Relaxed surfaces of SrMgVP2O8 (P-1)

Miller indices refer to the conventional cell with roughly a = 5.6 Å, b = 7.0 Å, c = 9.5 Å, alpha = 111.3°, beta = 101.1°, gamma = 98.0°. A slab's termination, or an adsorbate's site, needn't be the most stable one. Unless it was free, the lattice is the bulk crystal's, which may come from another functional.

A (01-1) slab (8 Mg, 64 O, 16 P, 8 Sr and 8 V atoms), relaxed in r2SCAN+U:
104
Lattice="9.3546 0 0 -3.2263 10.5312 0 0 0 27.144" pbc="T T F"
O 2.93 0.249 7.743
O 1.317 5.514 7.742
O 2.547 3.241 7.79
O 0.934 8.507 7.789
V 3.979 1.881 8.528
O 7.297 4.541 8.471
V 2.366 7.147 8.526
O 5.681 9.806 8.472
O 7.459 1.894 8.588
P 2.038 4.444 8.593
O 5.843 7.159 8.588
P 0.425 9.71 8.593
Sr 0.815 1.387 8.758
Sr -0.797 6.653 8.759
O 5.391 3.272 9.147
O 3.776 8.538 9.149
Mg 6.882 0.036 9.196
P 6.95 3.226 9.181
O 3.275 5.246 9.197
Mg 5.269 5.301 9.196
P 5.335 8.491 9.182
O 1.661 10.512 9.197
O 1.078 3.936 9.673
O -0.536 9.201 9.672
O 2.806 1.667 10.226
O 1.194 6.934 10.224
O 7.451 3.317 10.634
O 5.837 8.582 10.635
O -0.034 1.221 11.169
O -1.648 6.487 11.169
O 5.476 5.204 11.396
O 3.863 10.47 11.396
O 4.921 1.814 11.563
P 3.368 1.903 11.618
O 3.309 7.078 11.563
P 1.756 7.169 11.617
Sr 0.231 3.805 11.938
Sr -1.382 9.071 11.937
P 8.275 0.703 12.118
Mg 3.495 5.149 12.122
P 6.661 5.969 12.118
Mg 1.882 10.415 12.121
O 2.883 3.255 12.171
O 1.272 8.521 12.171
V 6.23 3.23 12.275
V 4.616 8.495 12.275
O 3.034 0.71 12.55
O 1.421 5.976 12.548
O 7.676 1.829 12.99
O 6.062 7.094 12.99
O 7.29 4.897 13.066
O 5.677 10.162 13.066
O 5.566 0.006 14.078
O 3.953 5.271 14.078
O 5.181 3.075 14.154
O 3.567 8.34 14.154
O 0.467 4.192 14.596
O -1.146 9.458 14.594
V 6.626 1.673 14.869
V 5.013 6.939 14.869
O 0.616 1.648 14.973
P 4.582 4.2 15.026
Mg 7.748 5.019 15.022
O -0.995 6.913 14.973
P 2.968 9.465 15.026
Mg 6.134 10.285 15.023
Sr 3.27 1.098 15.207
Sr 1.657 6.364 15.206
P 0.132 2.999 15.527
P -1.48 8.265 15.526
O 7.934 3.09 15.581
O 6.322 8.355 15.581
O 5.767 4.964 15.748
O 4.153 10.229 15.748
O 3.536 3.681 15.975
O 1.923 8.947 15.975
O 5.406 1.586 16.509
O 3.792 6.851 16.51
O 0.694 3.235 16.92
O -0.918 8.501 16.918
O 2.424 0.968 17.472
O 0.81 6.232 17.471
O -1.387 4.922 17.947
Mg 5.974 4.867 17.948
Mg 4.361 10.132 17.948
O -2.999 10.188 17.947
O 7.467 1.63 17.995
P 5.908 1.677 17.962
P 4.292 6.943 17.963
O 5.851 6.896 17.997
Sr 2.685 3.515 18.385
Sr 1.073 8.781 18.386
P 1.463 0.458 18.551
V -0.478 3.022 18.618
O 5.399 3.009 18.556
P -0.15 5.724 18.551
V -2.09 8.287 18.616
O 3.784 8.275 18.556
O 5.561 0.362 18.672
O 3.945 5.628 18.673
O 0.954 1.661 19.355
O 0.571 4.654 19.402
O -0.659 6.927 19.354
O -1.042 9.92 19.401

A (-111) slab (12 Mg, 96 O, 24 P, 12 Sr and 12 V atoms), relaxed in r2SCAN+U:
156
Lattice="12.1845 0 0 -2.4462 13.1938 0 0 0 27.5442" pbc="T T F"
O 3.225 2.563 8.139
O 8.094 9.16 8.139
O 3.966 4.957 8.216
Mg 5.85 4.967 8.246
Mg -1.466 11.564 8.246
O 8.835 11.554 8.216
O 1.682 0.125 8.467
O 6.551 6.721 8.467
V 3.744 0.707 8.876
V 8.613 7.303 8.877
P 3.3 3.804 8.997
P 8.169 10.401 8.997
O 7.15 3.86 9.102
O 9.276 5.273 9.122
O -0.166 10.457 9.103
O 1.961 11.87 9.122
O 5.598 1.197 9.431
O 10.467 7.794 9.431
O 0.011 1.671 9.576
O 1.943 4.292 9.571
O 4.88 8.268 9.576
O 6.812 10.889 9.572
P 1.101 0.665 9.813
Sr -0.489 4.131 9.804
P 8.504 4.154 9.823
P 5.97 7.262 9.813
Sr 4.38 10.728 9.804
P 1.188 10.751 9.823
O 9.406 2.934 9.935
O 2.09 9.531 9.935
O 4.087 3.523 10.322
O 8.956 10.12 10.322
Sr 9.838 0.467 10.352
O 0.146 6.442 10.434
Sr 2.523 7.065 10.352
O 5.015 13.039 10.434
O 2.375 1.175 10.576
O 5.412 6.019 10.584
O 7.244 7.771 10.576
O -1.904 12.616 10.584
P 6.296 0.809 10.729
P -1.019 7.406 10.729
V 6.019 3.933 10.984
V -1.296 10.53 10.984
O 8.036 4.643 11.249
O 0.721 11.24 11.249
O 6.841 2.076 11.423
O -0.474 8.673 11.423
Mg 2.469 3.436 11.55
Mg 7.338 10.032 11.551
O 5.315 0.087 11.71
O 10.184 6.683 11.71
O 0.512 3.432 12.048
Mg 8.246 6.54 11.966
O 5.381 10.029 12.048
Mg 0.93 13.137 11.966
O 11.279 1.367 12.218
O 3.964 7.963 12.218
O 2.784 5.335 12.35
O 7.654 11.931 12.35
V 4.786 6.091 12.668
V 9.655 12.688 12.668
P -0.429 2.621 12.954
O 5.473 4.089 13.048
P 4.44 9.218 12.954
O -1.842 10.686 13.048
O 3.453 2.556 13.086
O 8.322 9.152 13.086
O 1.833 0.101 13.253
O 6.702 6.698 13.253
O 8.579 0.458 13.363
O 10.544 3.455 13.414
O 1.263 7.055 13.363
O 3.229 10.052 13.414
Sr 8.056 2.928 13.479
Sr 0.74 9.525 13.479
P 2.227 5.939 13.688
P 7.096 12.536 13.688
P 4.737 2.986 13.856
P 9.606 9.583 13.856
O 8.604 5.471 14.13
Sr -1.092 5.998 14.065
O 1.289 12.068 14.13
Sr 3.777 12.595 14.065
O 5.7 1.871 14.181
O 10.57 8.468 14.181
O 0.261 2.228 14.291
O 5.131 8.825 14.291
O 1.49 4.836 14.496
O 3.511 6.37 14.459
O 6.36 11.433 14.496
O 8.38 12.967 14.458
P 7.393 6.305 14.59
P 0.078 12.902 14.59
V 2.178 2.835 14.876
V 7.047 9.431 14.876
O 4.179 3.591 15.194
O 9.049 10.188 15.194
O 3 0.962 15.326
O 7.869 7.559 15.326
O 6.452 5.494 15.496
O -0.863 12.091 15.496
Mg 10.903 2.385 15.578
Mg 3.587 8.982 15.578
O 8.964 2.242 15.834
O 1.649 8.839 15.834
Mg 4.495 5.49 15.994
Mg 9.364 12.087 15.994
O 7.438 0.253 16.121
O 0.123 6.85 16.121
O 11.112 4.283 16.295
O 3.796 10.88 16.295
V 0.945 4.993 16.561
V 5.814 11.589 16.56
P 7.983 1.52 16.815
P 0.668 8.117 16.815
O 11.904 1.154 16.968
O 1.552 2.906 16.96
O 4.589 7.751 16.968
O 6.421 9.503 16.96
O 6.818 2.484 17.11
O -0.497 9.081 17.11
Sr 4.441 1.861 17.192
O 2.877 5.403 17.222
Sr 9.31 8.458 17.192
O 7.746 12 17.222
O 9.743 5.992 17.609
O 2.427 12.589 17.609
P 0.994 1.664 17.731
Sr 7.453 4.794 17.74
P 10.644 4.772 17.721
P 5.863 8.261 17.731
Sr 0.138 11.391 17.74
P 3.329 11.369 17.721
O 2.083 0.658 17.969
O 5.021 4.634 17.973
O 6.953 7.255 17.969
O 9.89 11.231 17.973
O 8.681 1.132 18.114
O 1.366 7.729 18.114
O 9.872 3.652 18.422
O -0.186 5.066 18.442
O 2.557 10.249 18.422
O 4.683 11.663 18.442
P 3.664 5.121 18.547
P 8.533 11.718 18.547
V 10.535 1.622 18.668
V 3.22 8.219 18.668
O 0.412 2.204 19.077
O 5.282 8.801 19.077
Mg 1.114 3.959 19.298
O 2.998 3.969 19.329
Mg 5.983 10.556 19.298
O 7.867 10.566 19.328
O 3.739 6.362 19.406
O 8.608 12.96 19.405

A (001) slab (8 Mg, 64 O, 16 P, 8 Sr and 8 V atoms), relaxed in r2SCAN+U:
104
Lattice="6.86 0 0 1.4811 10.9143 0 0 0 31.2564" pbc="T T F"
Sr 2.358 4.135 8.026
Sr 3.098 9.592 8.026
O 6.842 4.711 8.238
O 7.582 10.169 8.238
O 2.968 1.72 8.294
O 3.71 7.177 8.294
O 6.306 2.376 9.072
O 4.513 4.155 9.134
O 7.047 7.833 9.072
O 5.254 9.612 9.134
P 6.025 3.857 9.226
P 6.765 9.314 9.226
P 2.633 1.543 9.752
P 3.374 7 9.753
O 1.507 0.454 9.867
O 2.247 5.911 9.867
Mg 6.326 0.763 10.109
Mg 7.067 6.22 10.109
O 2.137 2.914 10.311
O 2.878 8.371 10.311
O 6.51 4.386 10.62
O 7.25 9.843 10.62
O 3.734 1.019 10.732
O 4.474 6.475 10.733
V 3.448 4.514 10.954
V 4.189 9.971 10.954
V 0.79 3.25 11.954
V 1.53 8.707 11.954
O 6.598 1.287 12.08
O 7.339 6.745 12.08
O 4.54 3.373 12.285
O 5.281 8.831 12.285
O 2.087 4.843 12.598
O 2.827 10.3 12.598
Mg 3.914 1.524 12.729
Mg 4.654 6.981 12.729
P 0.784 0.743 13.103
O 1.937 1.809 13.072
P 1.525 6.201 13.103
O 2.678 7.266 13.072
O 6.592 3.572 13.727
P 5.092 3.856 13.659
O 7.332 9.029 13.727
P 5.833 9.313 13.659
O 4.832 5.359 13.877
O 5.573 10.816 13.877
O 0.275 0.595 14.516
O 1.015 6.052 14.516
O 4.323 2.953 14.648
O 5.064 8.411 14.648
Sr 1.793 3.564 15.195
Sr 2.534 9.021 15.195
Sr 5.181 1.02 16.062
Sr 5.922 6.477 16.062
O 2.651 1.631 16.609
O 3.391 7.088 16.608
O 6.699 3.989 16.741
O 7.44 9.446 16.741
O 2.882 4.682 17.379
O 3.623 10.14 17.379
O 0.383 1.012 17.53
O 1.123 6.469 17.53
P 1.882 0.728 17.597
P 2.623 6.186 17.597
O 5.037 2.776 18.184
P 6.19 3.841 18.154
O 5.778 8.233 18.184
P 6.931 9.298 18.154
Mg 3.06 3.06 18.527
Mg 3.801 8.517 18.527
O 5.628 5.198 18.659
O 6.368 10.655 18.659
O 2.434 1.211 18.972
O 3.175 6.668 18.971
O 7.236 3.297 19.176
O 7.977 8.754 19.176
V 6.184 1.334 19.303
V 6.925 6.791 19.303
V 3.526 0.07 20.302
V 4.266 5.527 20.302
O 3.241 3.566 20.524
O 3.981 9.023 20.524
O 0.464 0.198 20.637
O 1.205 5.655 20.637
O 4.837 1.67 20.945
O 5.577 7.128 20.945
Mg 0.648 3.821 21.148
Mg 1.389 9.278 21.148
O 5.467 4.13 21.389
O 6.208 9.587 21.389
P 4.341 3.041 21.504
P 5.082 8.498 21.504
P 0.949 0.727 22.03
P 1.69 6.184 22.03
O 2.461 0.429 22.123
O 3.202 5.887 22.123
O 0.668 2.208 22.184
O 1.408 7.665 22.185
O 4.006 2.864 22.963
O 0.873 5.329 23.019
O 4.746 8.321 22.962
O 1.613 10.787 23.019
Sr 4.616 0.449 23.231
Sr 5.357 5.906 23.231
